Relaxed structures: Os(0001) on TaN-ended TaN(0001) (ε-TaN structure)

The metal film is strained to fit the substrate, and the learned potential PET-MAD placed it. DFT then relaxed the substrate's upper half and the film's two nearest planes, with the rest of the film rigid.

The strained film alone (72 Os atoms), relaxed in r2SCAN+rVV10:
72
Lattice="5.189 0 0 2.5945 22.469 0 0 0 26.7906" pbc="T T F"
Os 2.982 0.831 14.767
Os 0.401 1.152 14.823
Os 1.856 3.439 14.784
Os 4.441 3.582 14.813
Os 0.697 5.847 14.77
Os 3.303 6.164 14.817
Os 4.745 8.452 14.787
Os 2.145 8.579 14.809
Os 3.594 10.908 14.787
Os 6.203 11.131 14.806
Os 2.429 13.487 14.805
Os 5.011 13.488 14.803
Os 3.885 16.002 14.796
Os 6.473 16 14.806
Os 2.686 18.342 14.778
Os 5.299 18.573 14.82
Os 6.749 20.912 14.786
Os 4.148 21.033 14.814
Os 4.274 0.074 16.879
Os 1.677 0.19 16.872
Os 3.122 2.549 16.887
Os 0.537 2.716 16.879
Os 1.982 5.066 16.878
Os 4.571 5.202 16.87
Os 6.013 7.555 16.884
Os 3.425 7.713 16.877
Os 4.874 10.086 16.878
Os 2.269 10.178 16.875
Os 3.703 12.585 16.882
Os 6.296 12.659 16.885
Os 2.556 15.119 16.876
Os 5.14 15.109 16.882
Os 3.98 17.586 16.883
Os 6.575 17.625 16.877
Os 2.825 20.042 16.885
Os 5.429 20.159 16.879
Os 0.411 0.991 19.033
Os 3.005 0.991 19.033
Os 1.852 3.487 19.033
Os 4.447 3.487 19.033
Os 0.699 5.984 19.033
Os 3.293 5.984 19.033
Os 2.14 8.48 19.033
Os 4.735 8.48 19.033
Os 3.582 10.977 19.033
Os 6.176 10.977 19.033
Os 2.429 13.474 19.033
Os 5.023 13.474 19.033
Os 3.87 15.97 19.033
Os 6.464 15.97 19.033
Os 2.717 18.467 19.033
Os 5.311 18.467 19.033
Os 4.158 20.963 19.033
Os 6.753 20.963 19.033
Os 1.66 0.159 21.189
Os 4.254 0.159 21.189
Os 0.507 2.655 21.189
Os 3.101 2.655 21.189
Os 1.948 5.152 21.189
Os 4.543 5.152 21.189
Os 3.39 7.648 21.189
Os 5.984 7.648 21.189
Os 2.236 10.145 21.189
Os 4.831 10.145 21.189
Os 3.678 12.641 21.189
Os 6.272 12.641 21.189
Os 2.525 15.138 21.189
Os 5.119 15.138 21.189
Os 3.966 17.634 21.189
Os 6.561 17.634 21.189
Os 2.813 20.131 21.189
Os 5.407 20.131 21.189

The substrate's slab alone (45 N and 45 Ta atoms), relaxed in r2SCAN+rVV10:
90
Lattice="5.189 0 0 2.5945 22.469 0 0 0 26.7906" pbc="T T F"
Ta 2.595 1.499 5.5
Ta 5.187 2.997 5.5
Ta 5.189 5.993 5.5
Ta 2.592 7.49 5.5
Ta 2.595 10.487 5.5
Ta 5.187 11.984 5.5
Ta 5.189 14.981 5.5
Ta 2.592 16.478 5.5
Ta 2.595 19.475 5.5
Ta 5.187 20.972 5.5
Ta 0 0.001 6.877
N 2.028 0.001 6.921
N 4.175 1.757 6.923
N 1.579 2.737 6.92
Ta 2.594 4.495 6.877
N 4.623 4.495 6.921
N 1.58 6.251 6.923
N 4.174 7.231 6.92
N 2.028 8.988 6.921
Ta 5.189 8.988 6.877
N 4.175 10.745 6.923
N 1.579 11.725 6.92
Ta 2.594 13.482 6.877
N 4.623 13.482 6.921
N 6.769 15.239 6.923
N 4.174 16.219 6.92
Ta 5.189 17.976 6.877
N 7.217 17.976 6.921
N 4.175 19.732 6.923
N 6.768 20.713 6.92
Ta 2.595 1.498 8.369
Ta 5.189 2.996 8.369
Ta 5.189 5.992 8.369
Ta 2.595 7.49 8.369
Ta 2.595 10.486 8.369
Ta 5.189 11.983 8.369
Ta 5.189 14.979 8.369
Ta 2.595 16.477 8.369
Ta 2.595 19.473 8.369
Ta 5.189 20.971 8.369
Ta 5.188 -0.001 9.75
Ta 2.594 4.493 9.75
Ta 5.188 8.987 9.75
Ta 2.594 13.481 9.75
Ta 5.188 17.974 9.75
N 2.028 -0.001 9.812
N 4.174 1.756 9.812
N 1.579 2.737 9.812
N 4.622 4.493 9.812
N 1.579 6.25 9.812
N 4.174 7.231 9.812
N 2.028 8.987 9.812
N 4.174 10.743 9.812
N 1.579 11.724 9.812
N 4.622 13.481 9.812
N 6.768 15.237 9.812
N 4.174 16.218 9.812
N 7.217 17.974 9.812
N 4.174 19.731 9.812
N 6.768 20.712 9.812
Ta 2.594 1.498 11.383
Ta 5.187 2.995 11.383
Ta 5.188 5.992 11.383
Ta 2.592 7.489 11.383
Ta 2.594 10.485 11.383
Ta 5.187 11.983 11.383
Ta 5.188 14.979 11.383
Ta 2.592 16.477 11.383
Ta 2.594 19.473 11.383
Ta 5.187 20.971 11.383
N 1.927 0 12.566
Ta 5.187 -0.002 12.567
N 4.224 1.669 12.567
N 1.627 2.821 12.566
Ta 2.592 4.492 12.567
N 4.521 4.494 12.566
N 1.629 6.163 12.567
N 4.222 7.315 12.566
N 1.927 8.987 12.566
Ta 5.187 8.986 12.567
N 4.224 10.657 12.567
N 1.628 11.809 12.566
Ta 2.592 13.48 12.567
N 4.521 13.481 12.566
N 6.818 15.151 12.567
N 4.222 16.303 12.566
Ta 5.187 17.974 12.567
N 7.116 17.975 12.566
N 4.224 19.645 12.567
N 6.816 20.797 12.566

The strained film alone (72 Os atoms), relaxed in r2SCAN+rVV10:
72
Lattice="5.189 0 0 2.5945 22.469 0 0 0 26.7906" pbc="T T F"
Os 2.631 1.253 14.953
Os 5.225 1.253 14.953
Os 1.478 3.749 14.953
Os 4.072 3.749 14.953
Os 2.919 6.246 14.953
Os 5.513 6.246 14.953
Os 1.766 8.742 14.953
Os 4.36 8.742 14.953
Os 3.207 11.239 14.953
Os 5.802 11.239 14.953
Os 2.054 13.735 14.953
Os 4.649 13.735 14.953
Os 3.496 16.232 14.953
Os 6.09 16.232 14.953
Os 2.342 18.728 14.953
Os 4.937 18.728 14.953
Os 3.784 21.225 14.953
Os 6.378 21.225 14.953
Os 1.306 0.372 17.031
Os 3.901 0.372 17.031
Os 2.748 2.868 17.031
Os 5.342 2.868 17.031
Os 1.595 5.365 17.031
Os 4.189 5.365 17.031
Os 3.036 7.861 17.031
Os 5.63 7.861 17.031
Os 1.883 10.358 17.031
Os 4.477 10.358 17.031
Os 3.324 12.854 17.031
Os 5.919 12.854 17.031
Os 2.171 15.351 17.031
Os 4.766 15.351 17.031
Os 3.612 17.848 17.031
Os 6.207 17.848 17.031
Os 2.459 20.344 17.031
Os 5.054 20.344 17.031
Os 2.626 1.234 19.183
Os 5.221 1.234 19.183
Os 1.473 3.73 19.183
Os 4.068 3.73 19.183
Os 2.915 6.227 19.183
Os 5.509 6.227 19.183
Os 1.762 8.723 19.183
Os 4.356 8.723 19.183
Os 3.203 11.22 19.183
Os 5.797 11.22 19.183
Os 2.05 13.717 19.183
Os 4.644 13.717 19.183
Os 3.491 16.213 19.183
Os 6.086 16.213 19.183
Os 2.338 18.71 19.183
Os 4.933 18.71 19.183
Os 3.78 21.206 19.183
Os 6.374 21.206 19.183
Os 1.281 0.402 21.338
Os 3.876 0.402 21.338
Os 2.722 2.898 21.338
Os 5.317 2.898 21.338
Os 1.569 5.395 21.338
Os 4.164 5.395 21.338
Os 3.011 7.891 21.338
Os 5.605 7.891 21.338
Os 1.858 10.388 21.338
Os 4.452 10.388 21.338
Os 3.299 12.884 21.338
Os 5.894 12.884 21.338
Os 2.146 15.381 21.338
Os 4.74 15.381 21.338
Os 3.587 17.878 21.338
Os 6.182 17.878 21.338
Os 2.434 20.374 21.338
Os 5.029 20.374 21.338
